Relaxed structures from a DFT study of an O vacancy near the interface of amorphous HfO2 on amorphous InGaZn4O7

They can include metastable forms and reference structures, such as a clean host or a free molecule. Learned potentials proposed many of the starting structures, and made any amorphous part.

A periodic cell (Ga22Hf80In22O313Zn88, charge +1, net moment 1 μB), relaxed in HSE06:
525
Lattice="11 11 0 -11 11 0 0 0 26.5684" pbc="T T T"
O -6.628 8.638 0.072
O 4.552 8.602 0.086
O -0.075 18.182 0.546
O 2.992 6.519 0.613
O -0.03 7.159 0.572
O 2.949 17.487 0.624
In 1.466 2.634 0.828
In 1.475 13.555 0.836
O -4.235 8.986 0.885
O 6.996 9.033 0.876
O -1.287 9.527 0.904
Zn 0.148 10.824 1.038
Zn -3.655 7.122 1.112
Zn -10.936 10.97 1.116
Zn -3.64 18.103 1.073
O -9.218 10.016 1.221
O -4.838 5.572 1.316
Zn -8.164 8.414 1.336
Zn 2.932 8.431 1.312
O 1.921 10.024 1.301
O -4.823 16.558 1.286
Zn -5.117 12.803 1.403
Zn 5.872 12.836 1.439
O 1.347 4.575 1.464
O -5.869 10.992 1.484
O 5.21 10.983 1.477
O 1.286 15.523 1.453
In -3.026 10.523 1.569
In 8.078 10.645 1.623
Zn 4.42 6.025 1.926
Zn 4.4 17.02 1.94
O -0.163 1.735 2.027
O -0.139 12.616 2.014
Zn -7.728 11.108 2.073
Zn 3.35 11.099 2.114
Zn -0.829 7.942 2.207
O -3.203 12.452 2.28
O 7.744 12.552 2.348
Zn -0.751 18.666 2.275
Zn 5.638 9.194 2.401
O -8.418 12.894 2.449
Zn -5.476 9.194 2.452
O 2.62 12.889 2.46
O -5.65 14.258 2.55
O 5.34 14.293 2.576
O -2.131 4.197 2.698
Zn -4.118 4.403 2.722
O -2.136 15.128 2.71
Zn -4.115 15.37 2.693
Ga -1.737 2.443 2.804
O -2.582 7.288 2.797
O -6.803 7.864 2.778
O 4.307 7.878 2.767
Ga -1.713 13.367 2.767
O -2.558 18.217 2.767
Zn 1.482 5.246 3.229
Zn 1.491 16.166 3.225
O 3.466 5.511 3.615
O -3.981 9.975 3.558
O 7.073 9.986 3.563
O 3.447 16.481 3.626
Zn 0.959 1.915 3.73
O 0.101 6.532 3.687
Zn 0.98 12.857 3.712
In -7.288 14.244 3.722
O 0.116 17.476 3.702
In 3.719 14.225 3.76
O -0.711 9.189 3.931
O -7.08 10.598 3.94
O -0.709 20.135 3.868
O 3.968 10.608 3.972
In -1.99 5.747 4.148
In -2.027 16.676 4.176
O 1.726 3.584 4.427
Ga 3.737 7.196 4.449
Zn -2.805 8.703 4.434
Zn 8.218 8.678 4.411
Zn -5.276 11.236 4.37
Zn 5.768 11.227 4.389
O 1.719 14.544 4.442
O -1.06 1.889 4.505
O -1.05 12.884 4.498
Ga 3.68 18.158 4.484
O -3.945 4.9 4.64
O 2.223 8.363 4.597
O -3.985 15.89 4.62
O 2.19 19.36 4.6
Zn 10.136 10.933 4.689
Zn -0.865 10.952 4.73
Ga 0.425 7.964 4.799
Ga 0.411 18.938 4.811
O -6.029 13.093 5.025
O 4.999 13.09 5.044
O -9.753 11.326 5.084
O 1.279 11.329 5.096
Ga -8.279 10.066 5.165
Ga 2.747 10.068 5.17
Zn -4.68 14.375 5.517
Zn 6.34 14.385 5.516
O -2.758 7.219 5.682
O -5.958 7.438 5.658
O 5.061 7.445 5.668
O -2.748 18.195 5.659
Zn 0.979 4.674 5.941
O -1.013 4.963 5.868
Zn 0.987 15.661 5.948
O -1.014 15.945 5.881
Zn -1.471 3.066 6.113
Zn -4.512 6.167 6.097
O -2.124 10.435 6.105
O 8.902 10.427 6.089
Zn -1.466 14.04 6.113
Zn -4.521 17.156 6.109
O -5.013 10.875 6.354
O 6.02 10.872 6.366
O 2.246 17.036 6.42
O 2.226 6.024 6.464
O 0.036 7.95 6.581
O 0.027 18.936 6.584
Ga 1.157 1.347 6.658
Ga 1.178 12.35 6.664
O -3.267 13.431 6.736
O 7.747 13.43 6.743
Zn -5.662 9.01 6.767
Zn 5.35 9.016 6.779
Zn -6.362 12.316 6.767
Zn 4.658 12.303 6.776
O 0.415 2.98 6.932
O -7.669 9.597 6.86
O 3.355 9.618 6.87
Ga -3.348 11.52 6.936
Ga 7.686 11.519 6.936
O 0.418 13.976 6.941
O -5.67 15.533 6.913
O 5.336 15.542 6.911
In -1.568 6.575 7.329
In -1.575 17.572 7.338
Zn -0.854 9.576 7.362
O -8.179 12.168 7.416
O 2.838 12.182 7.431
Zn -0.847 20.575 7.371
Zn 3.657 5.273 7.518
Zn 3.663 16.278 7.512
O 0.116 0.275 7.728
Zn 1.861 7.532 7.681
O 0.125 11.272 7.722
Zn 1.882 18.545 7.664
O -3.384 5.536 8.003
O -3.398 16.543 7.995
O -4.678 8.349 8.36
O 6.328 8.348 8.37
In -4.448 14.672 8.445
In 6.562 14.674 8.44
Ga -8.341 10.454 8.462
Ga 2.665 10.454 8.468
O -5.772 13.026 8.499
O 5.243 13.028 8.503
Zn 0.637 3.899 8.729
O -0.324 5.594 8.735
O -3.319 11.26 8.742
O 7.707 11.258 8.743
Zn 0.635 14.896 8.736
O -0.329 16.587 8.736
O -1.623 8.398 8.755
O 1.476 9.064 8.845
O -1.623 19.392 8.753
O 1.466 20.067 8.835
O 3.496 6.882 8.911
O 2.596 15.137 8.944
O 3.487 17.885 8.899
O 2.595 4.13 8.957
Zn -7.691 13.342 9.227
Zn 3.315 13.346 9.219
Ga 0.251 0.921 9.455
Zn -6.378 8.353 9.48
Zn 4.62 8.355 9.49
Ga 0.249 11.919 9.451
In -4.267 6.464 9.627
O -6.813 10.25 9.598
O 4.194 10.254 9.605
Zn -5.265 11.538 9.613
Zn 5.743 11.54 9.614
In -4.274 17.465 9.633
O -0.305 2.59 9.822
In -3.309 9.347 9.805
In 7.694 9.346 9.807
O 2.043 11.75 9.84
O -8.953 11.752 9.838
O -0.307 13.587 9.824
O -5.639 15.889 10.055
O 5.358 15.896 10.051
In -0.071 8.947 10.289
In -0.067 19.944 10.293
O -0.889 10.875 10.386
O 10.122 10.871 10.391
Zn -2.741 12.352 10.43
Zn 8.263 12.358 10.426
O -3.633 14.119 10.404
O 7.368 14.124 10.406
In 3.315 5.496 10.488
Ga -0.729 5.93 10.47
In 3.314 16.497 10.481
Ga -0.729 16.928 10.472
O -2.574 6.122 10.887
O -4.938 7.995 10.865
O 6.061 7.995 10.874
O -2.576 17.117 10.884
O 4.074 13.086 11.046
O 0.512 7.138 11.069
O -4.098 10.987 11.09
O 6.909 10.988 11.087
O -6.922 13.077 11.053
O 0.516 18.134 11.068
Zn -5.425 14.334 11.381
Zn 5.574 14.34 11.376
O -2.074 8.871 11.489
In -7.667 10.977 11.538
In 3.33 10.982 11.538
O -2.07 19.867 11.488
Zn -2.574 4.268 11.635
Zn -2.575 15.265 11.635
O -0.574 4.561 11.713
O -0.576 15.559 11.715
Zn -0.228 2.631 11.781
Zn -0.232 13.628 11.782
O -9.399 9.807 11.938
O 1.596 9.812 11.939
O 2.304 4.6 12.107
O 3.709 6.916 12.087
O 2.303 15.604 12.102
O 3.713 17.913 12.085
Zn 2.051 7.96 12.164
Zn -1.581 10.619 12.245
Zn 9.419 10.62 12.241
Zn 2.055 18.956 12.167
O -1.919 12.6 12.294
O 9.083 12.603 12.29
Zn -8.245 13.667 12.417
Zn 2.755 13.672 12.413
Zn -2.698 7.391 12.551
Ga -5.833 7.953 12.58
Ga 5.161 7.955 12.589
O -6.286 9.74 12.59
O 4.713 9.745 12.591
Zn -2.7 18.391 12.551
Zn -4.628 10.787 12.942
Zn 6.373 10.79 12.939
O 1.023 1.837 12.987
O 1.025 12.841 12.986
Zn 0.56 5.45 13.079
Zn 0.56 16.448 13.08
O -5.854 15.01 13.18
O 5.15 15.016 13.177
O -4.457 7.036 13.43
O 6.543 7.032 13.427
O -7.274 11.94 13.467
O 3.729 11.949 13.46
O -2.814 4.105 13.561
Zn 3.485 5.105 13.648
O -2.817 15.101 13.562
Zn 3.488 16.111 13.643
Zn -9.952 10.868 13.699
Zn 1.045 10.871 13.698
O 1.39 7.128 13.777
O -4.46 12.618 13.785
O 6.546 12.621 13.782
O 1.393 18.124 13.778
O -1.448 6.667 13.885
O -0.798 9.981 13.884
Ga -2.732 13.272 13.861
Ga 8.273 13.277 13.857
O -1.449 17.662 13.886
O -0.794 20.978 13.876
Zn -4.503 5.091 13.979
Zn -4.507 16.088 13.977
Zn -0.255 8.13 14.332
O -3.833 9.599 14.293
O 7.171 9.597 14.282
Zn -0.254 19.125 14.331
O 2.959 3.199 14.42
O 2.964 14.205 14.415
O -0.064 4.274 14.645
Zn -6.923 10.267 14.617
Zn 4.076 10.272 14.611
O -0.066 15.269 14.645
O -6.482 8.214 14.737
O 4.517 8.208 14.723
Hf -6.19 13.233 14.69
Hf 4.815 13.241 14.683
O -8.816 9.735 14.904
O 2.186 9.739 14.9
Hf 1.138 2.696 14.996
Hf 1.144 13.699 14.996
O -1.707 12.526 15.187
O 9.306 12.533 15.18
Hf -1.72 16.259 15.349
Hf -1.713 5.269 15.352
Hf 2.576 7.721 15.414
Hf -2.26 10.334 15.383
Hf 8.743 10.334 15.373
Hf 2.576 18.721 15.42
O 3.096 5.763 15.459
Hf 6.512 7.846 15.524
Hf -4.487 7.851 15.531
O 3.106 16.765 15.459
O -3.725 5.901 15.615
O -10.022 11.868 15.622
O 0.969 11.869 15.613
O -3.73 16.895 15.614
O -6.226 11.693 16.032
O 4.779 11.695 16.02
O -5.895 14.773 16.047
O 5.113 14.775 16.047
O -2.526 8.351 16.116
O -2.527 19.351 16.107
O -2.792 3.774 16.241
O 0.646 7.96 16.157
O -2.804 14.767 16.244
O 0.645 18.945 16.157
O -0.753 10.006 16.631
O -3.463 11.462 16.566
O 7.546 11.467 16.554
O -0.747 20.998 16.61
O 1.832 3.307 16.823
O 1.845 14.313 16.819
Hf -9.692 10.277 16.871
Hf 1.307 10.274 16.865
O -5.602 6.568 17.019
O 5.389 6.566 17.013
O -5.122 9.103 17.023
O 5.878 9.102 17.005
Hf 3.384 4.628 17.134
O -1.169 6.032 17.136
Hf 3.401 15.629 17.131
O -1.182 17.029 17.133
O -8.103 8.754 17.199
O 2.901 8.758 17.189
Hf -2.265 13.068 17.226
Hf 8.745 13.074 17.218
Hf -4.392 4.72 17.376
Hf -4.408 15.708 17.372
Hf -0.909 19.043 17.45
Hf -0.903 8.042 17.461
Hf -5.155 11.068 17.683
Hf 5.854 11.067 17.666
O -0.737 14.502 18.044
O -0.743 3.507 18.07
O -9.055 11.676 18.116
O 1.946 11.687 18.087
Hf -6.514 7.928 18.182
Hf 4.481 7.927 18.175
O -0.845 1.027 18.293
O 2.987 6.216 18.338
O -0.852 12.033 18.312
O -3.755 13.849 18.333
O 7.255 13.854 18.325
O 3.006 17.219 18.345
Hf 0.909 2.289 18.525
Hf 0.917 13.29 18.516
O -6.115 15.251 18.504
O 4.901 15.258 18.505
O 0.332 9.386 18.649
O 0.319 20.395 18.637
O -3.317 16.812 18.748
O -3.305 5.816 18.754
O -2.239 8.659 18.924
O -2.245 19.66 18.915
O -6.298 9.878 18.975
O 4.731 9.876 18.963
O -3.509 11.265 19.027
O 7.493 11.268 19.015
O 2.322 3.785 19.22
Hf -1.432 5.095 19.194
O -5.912 12.471 19.226
O 5.099 12.479 19.211
O 2.335 14.782 19.218
Hf -1.442 16.076 19.169
O 0.337 17.851 19.332
O 0.321 6.851 19.355
Hf -1.633 10.594 19.577
Hf 9.363 10.602 19.576
O -5.357 7.42 19.833
O 5.637 7.415 19.818
Hf 1.861 5.663 20.09
Hf -6.816 14.204 20.088
Hf 4.2 14.21 20.086
Hf 1.87 16.661 20.081
Hf -3.324 7.665 20.285
Hf -3.794 12.962 20.318
Hf 7.214 12.979 20.297
Hf -3.331 18.648 20.254
Hf 1.058 19.74 20.349
O -2.35 3.636 20.38
Hf 1.074 8.754 20.374
O -2.334 14.604 20.368
O 0.621 1.984 20.53
O 0.64 12.968 20.521
O 2.763 7.551 20.645
O 2.412 10.287 20.609
Hf -6.649 10.949 20.585
Hf 4.37 10.956 20.563
O -0.05 4.666 20.743
O -8.599 10.253 20.731
O -0.045 15.657 20.709
O 2.746 18.55 20.675
O 8.988 12.129 20.831
O -1.994 6.395 20.932
O -2.019 12.097 20.86
O -1.998 17.377 20.895
O -0.114 10.317 21.062
O -5.101 14.395 21.098
O 5.91 14.397 21.109
O -0.119 21.324 21.053
O 3.563 4.953 21.213
O -7.672 12.643 21.198
O 3.349 12.648 21.191
O 3.584 15.961 21.205
O -2.638 9.498 21.298
O 8.387 9.513 21.3
O -4.842 11.499 21.439
O 6.177 11.518 21.43
Hf -0.997 2.742 21.579
Hf -0.978 13.701 21.559
Hf -6.28 7.354 21.666
Hf 4.697 7.38 21.653
O -6.246 9.411 21.889
O 4.764 9.43 21.879
Hf -9.44 11.732 21.88
Hf 1.601 11.704 21.866
O 0.007 18.926 22.018
O -0.016 7.971 22.086
O 6.739 7.959 22.118
O -4.261 7.941 22.155
O 1.419 5.921 22.333
O 1.431 16.884 22.31
Hf -0.755 16.853 22.4
Hf -0.759 5.896 22.462
O 5.763 5.875 22.621
O -5.262 5.866 22.671
Hf -4.361 10.001 22.69
Hf 6.679 10.015 22.656
O -3.155 13.514 22.662
O 7.89 13.536 22.673
O 1.732 3.171 22.924
Hf -1.077 9.861 22.873
O 1.726 14.184 22.926
Hf -1.035 20.858 22.88
O -0.195 1.157 22.959
O -0.156 12.127 22.954
Hf -4.468 15.04 22.955
Hf 6.551 15.055 22.965
Hf 2.927 4.618 23.14
O 1.617 9.725 23.059
Hf 2.944 15.6 23.131
O -0.674 3.951 23.212
O -9.699 9.736 23.184
O -0.686 14.918 23.176
O -2.705 5.488 23.436
O 3.61 7.337 23.365
O -2.706 16.459 23.404
O 3.604 18.367 23.371
Hf 1.594 18.679 23.412
Hf 1.572 7.703 23.476
O -2.7 10.872 23.565
O 8.334 10.857 23.567
O -6.384 14.459 23.611
O 4.632 14.45 23.616
O -2.077 19.175 23.673
O -2.137 8.265 23.8
O 2.372 11.977 23.819
O -8.694 11.919 23.85
Hf -3.898 18.038 24.022
Hf -3.861 7.071 24.108
O -5.276 11.589 24.242
O 5.787 11.617 24.259
O 0.018 17.653 24.429
Hf 0.53 2.473 24.496
O -0.006 6.739 24.514
O -4.906 8.891 24.487
O 6.182 8.907 24.462
Hf 0.54 13.451 24.49
Hf -3.243 12.496 24.638
Hf 7.797 12.508 24.624
O 2.485 5.698 24.827
O -0.211 9.691 24.788
Hf -6.962 12.857 24.838
O 2.489 16.673 24.823
Zn -1.849 4.161 24.901
Hf 4.081 12.873 24.862
O -3.825 14.56 24.949
Zn -1.858 15.122 24.855
O 7.18 14.574 24.956
O -1.446 2.146 25.129
Hf 1.867 10.428 25.062
O -1.457 13.111 25.104
O -0.405 20.721 25.059
O 5.621 6.095 25.202
Hf -9.243 10.41 25.17
O -5.384 6.129 25.266
O 2.189 8.403 25.304
O 2.081 19.356 25.276
Hf -7.069 7.159 25.439
Hf 3.959 7.164 25.437
O 2.403 2.937 25.55
Hf -1.136 18.919 25.468
O 2.41 13.928 25.572
Hf -1.14 8.116 25.666
O 3.734 11.004 25.737
O 0.016 15.131 25.718
O 0.023 4.135 25.758
O -7.354 11.021 25.768
O -2.792 6.997 25.923
O -2.825 17.956 25.863
Hf -5.434 10.198 26.025
Hf 5.667 10.214 26.012
O 0.784 0.973 26.104
O 0.828 11.921 26.054
Zn -5.092 15.386 26.238
O -3.718 11.398 26.31
O 7.36 11.431 26.326
Zn 5.924 15.407 26.262
Hf 1.11 5.709 26.372
O -5.915 13.6 26.354
O 5.098 13.624 26.385
Hf 1.121 16.668 26.374
